Relaxed surfaces of Sr2GaV2O9 (P21/m)

Miller indices refer to the conventional cell with roughly a = 7.6 Å, b = 6.0 Å, c = 8.8 Å, beta = 112.0°. A slab's termination, or an adsorbate's site, needn't be the most stable one. Unless it was free, the lattice is the bulk crystal's, which may come from another functional.

A (001) slab (2 Ga, 18 O, 4 Sr and 4 V atoms), relaxed in r2SCAN+U with the first 8 atoms held:
28
Lattice="6.0497 0 0 0 7.5697 0 0 0 22.9932" pbc="T T F"
O 1.512 6.537 9.503
O 4.537 6.313 9.785
O 4.537 3.539 9.894
Ga 0 0 10.246
Ga 3.025 0 10.246
O 1.512 4.03 10.597
O 1.512 1.257 10.706
O 4.537 1.032 10.988
O 4.147 7.128 6.417
O 4.635 2.204 6.625
Sr 1.702 6.463 7.108
V 4.494 0.819 7.454
O 5.946 4.759 7.822
O 3.081 4.645 7.855
O 0.01 0.651 8.38
O 3.028 0.866 8.49
Sr 1.396 2.849 8.48
V 4.524 4.774 8.745
V 1.525 2.796 11.746
Sr 4.653 4.72 12.011
O 3.021 6.704 12.002
O 6.039 6.918 12.112
O 2.969 2.924 12.636
O 0.104 2.811 12.669
V 1.555 6.751 13.037
Sr 4.347 1.107 13.383
O 1.416 5.366 13.866
O 1.902 0.442 14.075

A (001) slab with H added as an adsorbate (2 Ga, 1 H, 18 O, 4 Sr and 4 V atoms, net moment 1 μB), relaxed in r2SCAN+U with the first 9 atoms held:
29
Lattice="6.0497 0 0 0 7.5697 0 0 0 22.9932" pbc="T T F"
O 4.147 7.128 6.418
O 4.635 2.204 6.626
Sr 1.702 6.463 7.108
V 4.494 0.819 7.455
O 5.946 4.759 7.822
O 3.081 4.645 7.855
O 0.01 0.651 8.38
O 3.028 0.866 8.491
Sr 1.396 2.849 8.481
V 4.531 4.758 8.721
O 1.545 6.429 9.676
O 4.593 3.488 9.804
O 4.55 6.249 9.767
H 1.523 5.544 10.123
Ga 0.037 0.002 10.192
Ga 3.046 7.542 10.235
O 1.553 1.289 10.75
O 1.257 4.035 10.794
O 4.56 1.041 10.856
V 1.501 2.74 11.86
Sr 4.82 4.658 11.994
O 3.05 6.66 12.018
O 6.037 6.96 12.065
O 2.994 2.93 12.647
O 0.12 2.662 12.827
V 1.542 6.726 13.002
Sr 4.328 1.025 13.33
O 1.259 5.332 13.788
O 1.903 0.382 14.07

A (001) slab (2 Ga, 18 O, 4 Sr and 4 V atoms), relaxed in r2SCAN+U with the first 9 atoms held:
28
Lattice="6.0497 0 0 0 7.5697 0 0 0 22.9932" pbc="T T F"
O 4.147 7.128 6.418
O 4.635 2.204 6.626
Sr 1.702 6.463 7.108
V 4.494 0.819 7.455
O 5.946 4.759 7.822
O 3.081 4.645 7.855
O 0.01 0.651 8.38
O 3.028 0.866 8.491
Sr 1.396 2.849 8.481
V 4.53 4.763 8.723
O 1.522 6.519 9.592
O 4.582 3.479 9.788
O 4.543 6.263 9.76
Ga 0.008 0.004 10.231
Ga 3.038 7.541 10.259
O 1.536 1.276 10.759
O 1.202 4.002 10.822
O 4.541 1.048 10.87
V 1.477 2.732 11.88
Sr 4.823 4.628 11.989
O 3.026 6.631 11.995
O 6.009 6.946 12.078
O 2.987 2.926 12.65
O 0.098 2.637 12.859
V 1.526 6.695 12.991
Sr 4.306 1.024 13.349
O 1.242 5.302 13.776
O 1.903 0.34 14.065
